Relaxed structures from a DFT study of these cases:
- the reaction Hacac → acac* + H* (by O-H scission; Hacac = acetylacetone (enol)) on Cu2O(100) with 5.6 bridging OH per nm² (a model of copper's native oxide)
- the reaction OH* + Hacac → acac* + H2O (Hacac = acetylacetone (enol)) on Cu2O(100) with 5.6 bridging OH per nm² (a model of copper's native oxide)
- acetylacetone (enol) adsorbed on Cu2O(100) with 5.6 bridging OH per nm² (a model of copper's native oxide)

They can include metastable forms and reference structures, such as a clean host or a free molecule. Learned potentials proposed many of the starting structures, and made any amorphous part.

A slab (C5Cu64H22O41), relaxed in r2SCAN+rVV10 with the first 56 atoms held:
132
Lattice="11.9648 0 0 0 11.9648 0 0 0 30" pbc="T T F"
H 2.984 0.804 6.008
H 8.967 0.816 6.012
H 5.975 3.802 6.002
H 11.955 3.81 6.005
H 2.991 6.791 6.003
H 8.97 6.787 6
H -0.001 9.783 6.015
H 5.982 9.79 6.003
O 5.976 2.989 6.521
O 11.957 2.994 6.521
O 2.989 5.976 6.522
O 8.971 5.975 6.521
O 5.98 8.975 6.521
O 11.962 8.967 6.53
O 2.984 11.954 6.526
O 8.966 11.963 6.525
Cu 1.565 0.014 7.71
Cu 4.402 0.014 7.711
Cu 7.549 0.019 7.712
Cu 10.384 0.017 7.71
Cu 1.411 3.013 7.706
Cu 4.558 3.011 7.706
Cu 7.394 3.013 7.707
Cu 10.54 3.014 7.707
Cu 1.57 6.001 7.706
Cu 4.406 5.999 7.708
Cu 7.552 5.999 7.706
Cu 10.388 6.001 7.708
Cu 1.416 8.988 7.714
Cu 4.563 8.997 7.706
Cu 7.397 8.995 7.708
Cu 10.542 8.988 7.713
O 5.975 0.001 8.656
O 2.984 2.988 8.651
O 8.967 2.99 8.653
O 5.98 5.982 8.652
O 11.962 5.983 8.652
O 2.992 8.972 8.655
O 8.968 8.971 8.656
O 11.957 11.963 8.655
Cu 2.983 1.487 9.714
Cu 5.978 1.505 9.71
Cu 8.969 1.488 9.714
Cu 11.958 1.503 9.708
Cu 2.985 4.491 9.708
Cu 5.98 4.481 9.716
Cu 8.97 4.493 9.71
Cu 11.96 4.482 9.714
Cu 2.989 7.469 9.715
Cu 5.978 7.486 9.708
Cu 8.969 7.469 9.718
Cu 11.961 7.485 9.71
Cu 2.986 10.476 9.71
Cu 5.977 10.464 9.718
Cu 8.969 10.476 9.71
Cu 11.958 10.46 9.715
O 5.96 2.989 10.792
O 11.953 2.989 10.787
O 2.987 5.977 10.785
O 8.978 5.979 10.791
O 0.028 8.972 10.788
O 5.954 8.972 10.786
O 2.993 11.962 10.796
O 8.976 11.96 10.798
Cu 7.468 2.985 11.844
Cu 10.443 2.987 11.84
Cu 7.46 8.938 11.83
Cu 10.496 8.947 11.846
Cu 1.501 0.006 11.873
Cu 4.491 0.002 11.87
Cu 7.518 0.009 11.918
Cu 10.437 0.006 11.916
Cu 1.466 2.983 11.879
Cu 4.473 2.981 11.875
Cu 1.509 5.973 11.872
Cu 4.478 5.956 11.858
Cu 7.487 5.957 11.869
Cu 10.472 5.975 11.868
Cu 1.512 8.975 11.869
Cu 4.479 8.97 11.876
O 0.002 -0.001 12.939
O 2.969 2.981 12.934
O 8.955 2.979 12.913
O 0.014 5.993 12.931
O 5.976 5.951 12.919
O 8.974 8.926 12.867
O 5.99 11.956 12.943
O 2.995 8.973 12.955
Cu 8.966 4.592 13.83
Cu 8.977 10.498 13.808
Cu 3.022 1.42 13.89
Cu 6.075 1.563 13.89
Cu 11.86 1.575 13.877
Cu 6.071 4.388 13.88
Cu 11.863 4.419 13.867
Cu 3.013 4.547 13.885
Cu 3.04 7.389 13.884
Cu 8.987 7.382 13.855
Cu 5.962 7.53 13.852
Cu 0.061 7.561 13.879
Cu 0.069 10.388 13.872
Cu 6.003 10.375 13.875
Cu 3.038 10.551 13.889
Cu 8.967 1.423 13.96
O 11.727 3.002 15.039
O 5.947 8.945 15.047
O 3.026 0.002 15.071
O 6.169 2.98 15.066
O 3.019 5.969 15.063
O 8.955 5.995 15.065
O 0.092 8.976 15.073
O 9 11.851 15.099
H 10.812 3 15.366
H 7.063 2.981 15.451
H 0.94 8.973 15.536
H 3.843 0.014 15.584
H 3.836 5.954 15.577
H 9.789 5.975 15.552
H 6.756 8.895 15.569
O 8.932 2.627 15.853
H 10.302 9.86 16.302
C 9.23 11.701 16.375
H 8.571 9.69 16.548
C 9.441 10.294 16.824
C 9.149 2.156 17.005
C 9.286 0.777 17.284
H 9.594 10.225 17.899
H 10.305 3.604 18.029
H 8.577 3.937 18.024
C 9.317 3.143 18.127
H 9.48 0.501 18.311
H 9.247 2.684 19.111

A slab (C5Cu64H22O41), relaxed in r2SCAN+rVV10 with the first 56 atoms held:
132
Lattice="11.9648 0 0 0 11.9648 0 0 0 30" pbc="T T F"
H 2.984 0.804 6.008
H 8.967 0.816 6.012
H 5.975 3.802 6.002
H 11.955 3.81 6.005
H 2.991 6.791 6.003
H 8.97 6.787 6
H -0.001 9.783 6.015
H 5.982 9.79 6.003
O 5.976 2.989 6.521
O 11.957 2.994 6.521
O 2.989 5.976 6.522
O 8.971 5.975 6.521
O 5.98 8.975 6.521
O 11.962 8.967 6.53
O 2.984 11.954 6.526
O 8.966 11.963 6.525
Cu 1.565 0.014 7.71
Cu 4.402 0.014 7.711
Cu 7.549 0.019 7.712
Cu 10.384 0.017 7.71
Cu 1.411 3.013 7.706
Cu 4.558 3.011 7.706
Cu 7.394 3.013 7.707
Cu 10.54 3.014 7.707
Cu 1.57 6.001 7.706
Cu 4.406 5.999 7.708
Cu 7.552 5.999 7.706
Cu 10.388 6.001 7.708
Cu 1.416 8.988 7.714
Cu 4.563 8.997 7.706
Cu 7.397 8.995 7.708
Cu 10.542 8.988 7.713
O 5.975 0.001 8.656
O 2.984 2.988 8.651
O 8.967 2.99 8.653
O 5.98 5.982 8.652
O 11.962 5.983 8.652
O 2.992 8.972 8.655
O 8.968 8.971 8.656
O 11.957 11.963 8.655
Cu 2.983 1.487 9.714
Cu 5.978 1.505 9.71
Cu 8.969 1.488 9.714
Cu 11.958 1.503 9.708
Cu 2.985 4.491 9.708
Cu 5.98 4.481 9.716
Cu 8.97 4.493 9.71
Cu 11.96 4.482 9.714
Cu 2.989 7.469 9.715
Cu 5.978 7.486 9.708
Cu 8.969 7.469 9.718
Cu 11.961 7.485 9.71
Cu 2.986 10.476 9.71
Cu 5.977 10.464 9.718
Cu 8.969 10.476 9.71
Cu 11.958 10.46 9.715
O 5.963 2.989 10.791
O 11.951 2.989 10.786
O 2.997 5.977 10.788
O 8.98 5.978 10.793
O 0.042 8.972 10.787
O 5.927 8.973 10.786
O 2.982 11.962 10.796
O 8.982 11.96 10.795
Cu 7.472 2.989 11.842
Cu 10.444 2.986 11.841
Cu 7.438 8.926 11.821
Cu 10.496 8.926 11.823
Cu 1.497 0.006 11.88
Cu 4.483 0.012 11.861
Cu 7.514 0.011 11.901
Cu 10.443 0.005 11.913
Cu 1.465 2.986 11.874
Cu 4.476 2.987 11.872
Cu 1.521 5.965 11.878
Cu 4.486 5.967 11.865
Cu 7.488 5.965 11.873
Cu 10.479 5.965 11.868
Cu 1.505 8.971 11.895
Cu 4.455 8.973 11.885
O 8.965 8.879 12.83
O 5.986 0.011 12.926
O 2.968 2.988 12.926
O 8.957 2.978 12.914
O 0.023 5.975 12.933
O 5.982 5.982 12.933
O 0.002 11.962 12.949
O 2.982 8.97 12.988
Cu 8.957 10.468 13.742
Cu 8.967 4.585 13.836
Cu 8.976 7.354 13.847
Cu 3.007 1.426 13.88
Cu 6.077 1.579 13.88
Cu 11.84 1.571 13.887
Cu 6.083 4.409 13.88
Cu 11.838 4.409 13.881
Cu 3.023 4.552 13.881
Cu 3.055 7.387 13.915
Cu 11.954 7.545 13.879
Cu 5.992 7.558 13.874
Cu 5.991 10.396 13.86
Cu 11.944 10.38 13.875
Cu 3.041 10.553 13.913
Cu 8.964 1.422 13.958
O 8.946 11.816 15.036
O 3.024 0.018 15.077
O 6.184 2.994 15.059
O 11.708 2.994 15.052
O 3.056 5.957 15.082
O 8.931 5.98 15.072
O 6.032 8.984 15.061
O 11.898 8.964 15.068
H 7.083 2.99 15.432
H 10.803 2.979 15.409
H 3.848 0.065 15.578
H 3.891 5.913 15.565
H 9.752 5.967 15.58
H 0.744 8.97 15.592
H 5.208 8.985 15.566
O 8.956 2.569 15.874
H 8.109 9.666 16.312
H 9.874 9.69 16.305
C 8.969 11.608 16.323
C 8.986 10.174 16.73
C 8.987 2.045 17.025
C 8.983 0.655 17.269
H 8.993 10.056 17.812
H 9.961 3.58 18.121
H 8.21 3.69 18.127
C 9.044 2.988 18.194
H 9.006 0.336 18.302
H 9.019 2.48 19.156

A slab (Cu64H16O40), relaxed in r2SCAN+rVV10 with the first 56 atoms held:
120
Lattice="11.9648 0 0 0 11.9648 0 0 0 30" pbc="T T F"
H 2.984 0.804 6.008
H 8.967 0.816 6.012
H 5.975 3.802 6.002
H 11.955 3.81 6.005
H 2.991 6.791 6.003
H 8.97 6.787 6
H -0.001 9.783 6.015
H 5.982 9.79 6.003
O 5.976 2.989 6.521
O 11.957 2.994 6.521
O 2.989 5.976 6.522
O 8.971 5.975 6.521
O 5.98 8.975 6.521
O 11.962 8.967 6.53
O 2.984 11.954 6.526
O 8.966 11.963 6.525
Cu 1.565 0.014 7.71
Cu 4.402 0.014 7.711
Cu 7.549 0.019 7.712
Cu 10.384 0.017 7.71
Cu 1.411 3.013 7.706
Cu 4.558 3.011 7.706
Cu 7.394 3.013 7.707
Cu 10.54 3.014 7.707
Cu 1.57 6.001 7.706
Cu 4.406 5.999 7.708
Cu 7.552 5.999 7.706
Cu 10.388 6.001 7.708
Cu 1.416 8.988 7.714
Cu 4.563 8.997 7.706
Cu 7.397 8.995 7.708
Cu 10.542 8.988 7.713
O 5.975 0.001 8.656
O 2.984 2.988 8.651
O 8.967 2.99 8.653
O 5.98 5.982 8.652
O 11.962 5.983 8.652
O 2.992 8.972 8.655
O 8.968 8.971 8.656
O 11.957 11.963 8.655
Cu 2.983 1.487 9.714
Cu 5.978 1.505 9.71
Cu 8.969 1.488 9.714
Cu 11.958 1.503 9.708
Cu 2.985 4.491 9.708
Cu 5.98 4.481 9.716
Cu 8.97 4.493 9.71
Cu 11.96 4.482 9.714
Cu 2.989 7.469 9.715
Cu 5.978 7.486 9.708
Cu 8.969 7.469 9.718
Cu 11.961 7.485 9.71
Cu 2.986 10.476 9.71
Cu 5.977 10.464 9.718
Cu 8.969 10.476 9.71
Cu 11.958 10.46 9.715
O 5.97 2.99 10.793
O 11.956 2.99 10.789
O 2.992 5.977 10.788
O 8.977 5.977 10.793
O 5.977 8.971 10.788
O 11.957 8.97 10.792
O 2.991 11.962 10.79
O 8.971 11.963 10.791
Cu 4.48 0.001 11.87
Cu 1.483 2.989 11.862
Cu 4.479 2.984 11.87
Cu 7.463 2.99 11.869
Cu 10.466 2.982 11.866
Cu 1.505 5.978 11.867
Cu 4.483 5.973 11.864
Cu 7.488 5.975 11.871
Cu 10.473 5.979 11.861
Cu 1.488 8.967 11.862
Cu 4.491 8.969 11.868
Cu 7.468 8.969 11.861
Cu 10.468 8.966 11.87
Cu 1.501 11.956 11.865
Cu 7.483 11.958 11.868
Cu 10.466 11.96 11.861
O 2.978 2.984 12.93
O 8.965 2.982 12.933
O 0.006 5.982 12.929
O 5.985 5.978 12.926
O 2.99 8.967 12.924
O 8.964 8.964 12.927
O 0 11.955 12.925
O 5.983 11.962 12.93
Cu 2.953 1.412 13.877
Cu 8.991 1.41 13.884
Cu 0.022 1.562 13.874
Cu 6.006 1.57 13.876
Cu 0.01 4.409 13.876
Cu 5.989 4.406 13.873
Cu 2.988 4.556 13.876
Cu 9.023 4.553 13.883
Cu 3.001 7.399 13.877
Cu 8.989 7.387 13.867
Cu 5.992 7.549 13.875
Cu 0.011 7.555 13.876
Cu 0.004 10.383 13.873
Cu 5.987 10.388 13.874
Cu 2.988 10.534 13.876
Cu 8.978 10.542 13.867
O 0.088 2.984 15.049
O 5.968 2.989 15.058
O 2.944 5.98 15.053
O 9.001 5.975 15.065
O 5.961 8.968 15.058
O 11.93 8.969 15.065
O 2.903 11.953 15.052
O 8.974 11.952 15.066
H 3.679 0.008 15.625
H 6.775 2.996 15.588
H 11.286 2.979 15.632
H 3.729 5.969 15.614
H 9.827 6.012 15.562
H 0.77 8.973 15.597
H 6.769 8.97 15.586
H 9.799 11.924 15.567

A slab (C5Cu64H24O42), relaxed in r2SCAN+rVV10 with the first 56 atoms held:
135
Lattice="11.9648 0 0 0 11.9648 0 0 0 30" pbc="T T F"
H 2.984 0.804 6.008
H 8.967 0.816 6.012
H 5.975 3.802 6.002
H 11.955 3.81 6.005
H 2.991 6.791 6.003
H 8.97 6.787 6
H -0.001 9.783 6.015
H 5.982 9.79 6.003
O 5.976 2.989 6.521
O 11.957 2.994 6.521
O 2.989 5.976 6.522
O 8.971 5.975 6.521
O 5.98 8.975 6.521
O 11.962 8.967 6.53
O 2.984 11.954 6.526
O 8.966 11.963 6.525
Cu 1.565 0.014 7.71
Cu 4.402 0.014 7.711
Cu 7.549 0.019 7.712
Cu 10.384 0.017 7.71
Cu 1.411 3.013 7.706
Cu 4.558 3.011 7.706
Cu 7.394 3.013 7.707
Cu 10.54 3.014 7.707
Cu 1.57 6.001 7.706
Cu 4.406 5.999 7.708
Cu 7.552 5.999 7.706
Cu 10.388 6.001 7.708
Cu 1.416 8.988 7.714
Cu 4.563 8.997 7.706
Cu 7.397 8.995 7.708
Cu 10.542 8.988 7.713
O 5.975 0.001 8.656
O 2.984 2.988 8.651
O 8.967 2.99 8.653
O 5.98 5.982 8.652
O 11.962 5.983 8.652
O 2.992 8.972 8.655
O 8.968 8.971 8.656
O 11.957 11.963 8.655
Cu 2.983 1.487 9.714
Cu 5.978 1.505 9.71
Cu 8.969 1.488 9.714
Cu 11.958 1.503 9.708
Cu 2.985 4.491 9.708
Cu 5.98 4.481 9.716
Cu 8.97 4.493 9.71
Cu 11.96 4.482 9.714
Cu 2.989 7.469 9.715
Cu 5.978 7.486 9.708
Cu 8.969 7.469 9.718
Cu 11.961 7.485 9.71
Cu 2.986 10.476 9.71
Cu 5.977 10.464 9.718
Cu 8.969 10.476 9.71
Cu 11.958 10.46 9.715
O 5.976 2.99 10.791
O 11.959 2.986 10.787
O 3.036 5.977 10.786
O 8.957 5.978 10.793
O 0.018 8.973 10.79
O 5.929 8.973 10.786
O 2.988 11.962 10.794
O 8.953 11.96 10.794
Cu 7.481 3.01 11.849
Cu 10.448 2.992 11.842
Cu 1.536 5.968 11.837
Cu 10.484 5.959 11.829
Cu 7.427 8.908 11.839
Cu 10.468 8.913 11.828
Cu 1.484 0.001 11.852
Cu 4.473 0.025 11.877
Cu 7.49 0.021 11.909
Cu 10.416 0.002 11.907
Cu 1.478 2.992 11.877
Cu 4.498 3.003 11.881
Cu 4.497 5.975 11.897
Cu 7.487 5.98 11.905
Cu 1.497 8.964 11.882
Cu 4.46 8.976 11.887
O 5.967 0.041 12.944
O 2.991 3.018 12.93
O 8.964 2.999 12.923
O 0.037 5.955 12.877
O 8.947 8.845 12.856
O 11.951 11.955 12.921
O 5.983 6.01 12.974
O 2.98 8.959 12.975
Cu 8.929 10.449 13.74
Cu 11.859 4.328 13.759
Cu 11.941 7.544 13.816
Cu 2.942 1.445 13.868
Cu 8.949 1.42 13.937
Cu 6.109 1.608 13.894
Cu 11.883 1.557 13.875
Cu 6.138 4.446 13.914
Cu 2.859 4.579 13.884
Cu 9.114 4.592 13.867
Cu 9.149 7.336 13.885
Cu 2.889 7.381 13.913
Cu 5.925 7.579 13.916
Cu 5.963 10.421 13.865
Cu 11.946 10.381 13.861
Cu 2.92 10.549 13.891
O 2.936 0.023 15.048
O 11.863 8.953 15.031
O 8.939 11.812 15.019
O 6.251 3.023 15.07
O 11.728 2.971 15.057
O 2.721 5.971 15.119
O 9.293 5.969 15.1
O 5.955 9.018 15.074
H 10.798 2.939 15.356
H 7.154 3.009 15.434
H 10.18 5.954 15.505
H 2.117 0.057 15.559
H 0.68 8.927 15.596
H 5.133 9.062 15.578
H 3.486 5.931 15.705
O 9.024 2.562 15.846
H 0.947 5.85 16.006
H 0.103 4.61 16.218
O 0.075 5.572 16.337
H 8.034 9.699 16.312
H 9.797 9.656 16.29
C 8.961 11.609 16.308
C 8.933 10.177 16.72
C 9.047 2.047 17.003
C 9.011 0.658 17.252
H 8.945 10.061 17.802
H 10.068 3.559 18.09
H 8.327 3.731 18.078
C 9.132 2.998 18.162
H 9.027 0.342 18.285
H 9.083 2.501 19.129

A slab (C5Cu64H24O42), relaxed in r2SCAN+rVV10 with the first 56 atoms held:
135
Lattice="11.9648 0 0 0 11.9648 0 0 0 30" pbc="T T F"
H 2.984 0.804 6.008
H 8.967 0.816 6.012
H 5.975 3.802 6.002
H 11.955 3.81 6.005
H 2.991 6.791 6.003
H 8.97 6.787 6
H 5.982 9.79 6.003
H 11.963 9.783 6.015
O 5.976 2.989 6.521
O 11.957 2.994 6.521
O 2.989 5.976 6.522
O 8.971 5.975 6.521
O 5.98 8.975 6.521
O 11.962 8.967 6.53
O 2.984 11.954 6.526
O 8.966 11.963 6.525
Cu 1.565 0.014 7.71
Cu 4.402 0.014 7.711
Cu 7.549 0.019 7.712
Cu 10.384 0.017 7.71
Cu 1.411 3.013 7.706
Cu 4.558 3.011 7.706
Cu 7.394 3.013 7.707
Cu 10.54 3.014 7.707
Cu 1.57 6.001 7.707
Cu 4.406 5.999 7.709
Cu 7.552 5.999 7.706
Cu 10.388 6.001 7.708
Cu 1.416 8.988 7.714
Cu 4.563 8.997 7.707
Cu 7.397 8.995 7.708
Cu 10.542 8.988 7.713
O 5.975 0.001 8.656
O 2.984 2.989 8.651
O 8.967 2.991 8.653
O 5.98 5.982 8.652
O 11.962 5.983 8.652
O 2.992 8.972 8.655
O 8.968 8.971 8.656
O 11.957 11.963 8.655
Cu 2.983 1.487 9.713
Cu 5.978 1.505 9.71
Cu 8.969 1.488 9.714
Cu 11.959 1.503 9.708
Cu 2.985 4.491 9.708
Cu 5.98 4.481 9.716
Cu 8.97 4.493 9.71
Cu 11.96 4.482 9.714
Cu 2.989 7.469 9.715
Cu 5.978 7.486 9.708
Cu 8.969 7.469 9.718
Cu 11.961 7.485 9.71
Cu 2.986 10.476 9.71
Cu 5.977 10.463 9.717
Cu 8.969 10.476 9.71
Cu 11.958 10.46 9.715
O 0.013 2.99 10.789
O 5.976 2.99 10.791
O 2.971 5.976 10.791
O 8.975 5.978 10.791
O 5.983 8.97 10.789
O 11.929 8.97 10.792
O 3.023 11.963 10.791
O 8.972 11.962 10.789
Cu 10.481 0.003 11.839
Cu 1.472 8.969 11.841
Cu 4.475 8.962 11.84
Cu 1.528 0.003 11.858
Cu 1.506 2.991 11.865
Cu 4.496 2.986 11.878
Cu 7.475 2.975 11.855
Cu 10.486 2.986 11.861
Cu 1.486 5.978 11.879
Cu 4.472 5.963 11.855
Cu 7.483 5.972 11.862
Cu 10.459 5.981 11.875
Cu 7.459 8.972 11.885
Cu 10.45 8.961 11.887
Cu 7.502 11.946 11.89
Cu 4.514 11.96 11.874
O 0.018 0.017 12.902
O 2.999 2.989 12.943
O 8.979 2.966 12.911
O 5.979 5.95 12.912
O 11.952 5.985 12.948
O 2.973 8.968 12.899
O 8.952 8.97 12.955
O 6.008 11.945 12.955
Cu 0.082 10.403 13.842
Cu 3.013 10.545 13.848
Cu 3.014 1.41 13.879
Cu 9.122 1.41 13.869
Cu 0.067 1.584 13.861
Cu 6.037 1.553 13.896
Cu 0.04 4.409 13.887
Cu 6.019 4.384 13.869
Cu 8.997 4.53 13.868
Cu 3.008 4.566 13.884
Cu 3 7.392 13.853
Cu 8.967 7.384 13.878
Cu 5.858 7.524 13.852
Cu 0.083 7.566 13.879
Cu 5.864 10.365 13.881
Cu 9.135 10.541 13.881
O 8.939 5.948 15.04
O 5.68 8.935 15.016
O 0.19 9 15.05
O 9.254 0 15.057
O 0.064 2.986 15.069
O 6.041 2.977 15.072
O 2.984 5.989 15.066
O 2.999 11.95 15.06
H 1.087 9.019 15.41
H 10.137 11.963 15.451
H 0.896 2.995 15.558
H 6.878 2.999 15.554
H 3.809 6.004 15.568
H 9.723 5.978 15.604
H 3.828 11.939 15.555
H 6.418 8.903 15.666
H 7.027 11.33 16.355
O 7.806 8.821 16.687
H 8.969 7.842 16.832
O 9.916 7.613 17.145
C 8.288 9.863 17.218
C 7.407 11.064 17.346
H 0.428 8.073 17.504
C 10.39 8.727 17.655
C 9.621 9.871 17.707
H 7.928 11.922 17.764
H 6.55 10.806 17.972
C 11.763 8.618 18.206
H 10.029 10.767 18.151
H 0.224 9.596 18.418
H 11.73 8.038 19.133
